Relaxed structures from a DFT study of the gas-phase addition WOCl4 + CH3OH → W(CH3O)(OH)Cl4

They can include metastable forms and fragments. Learned potentials proposed many of the starting structures.

A free molecule (1 C, 4 Cl, 4 H, 2 O and 1 W atoms, singlet), relaxed in ωB97X-D3(BJ):
12
pbc="F F F"
W 0.899 -0.259 0.325
C -1.613 0.42 -1.31
H -1.755 0.359 -2.398
H -1.743 1.456 -0.957
H -2.315 -0.247 -0.787
O -0.299 0.01 -1.01
Cl 1.594 -2.298 -0.44
Cl -0.9 -1.277 1.438
Cl 0.223 1.854 1.076
Cl 2.682 0.694 -0.736
O 1.771 -0.413 1.948
H 1.457 -0.299 2.852

The reactants' complex (1 C, 4 Cl, 4 H, 2 O and 1 W atoms, singlet), relaxed in ωB97X-D3(BJ):
12
pbc="F F F"
W 1.308 -0.066 0.916
Cl 2.693 0.621 -0.776
Cl 1.552 -2.233 0.128
Cl -0.536 -0.796 2.093
Cl 0.529 2.081 1.114
O 2.413 -0.097 2.159
C -1.634 0.297 -0.861
H -2.007 0.379 -1.893
H -1.674 1.279 -0.377
H -2.236 -0.421 -0.285
O -0.253 -0.099 -0.882
H -0.156 -0.946 -1.337
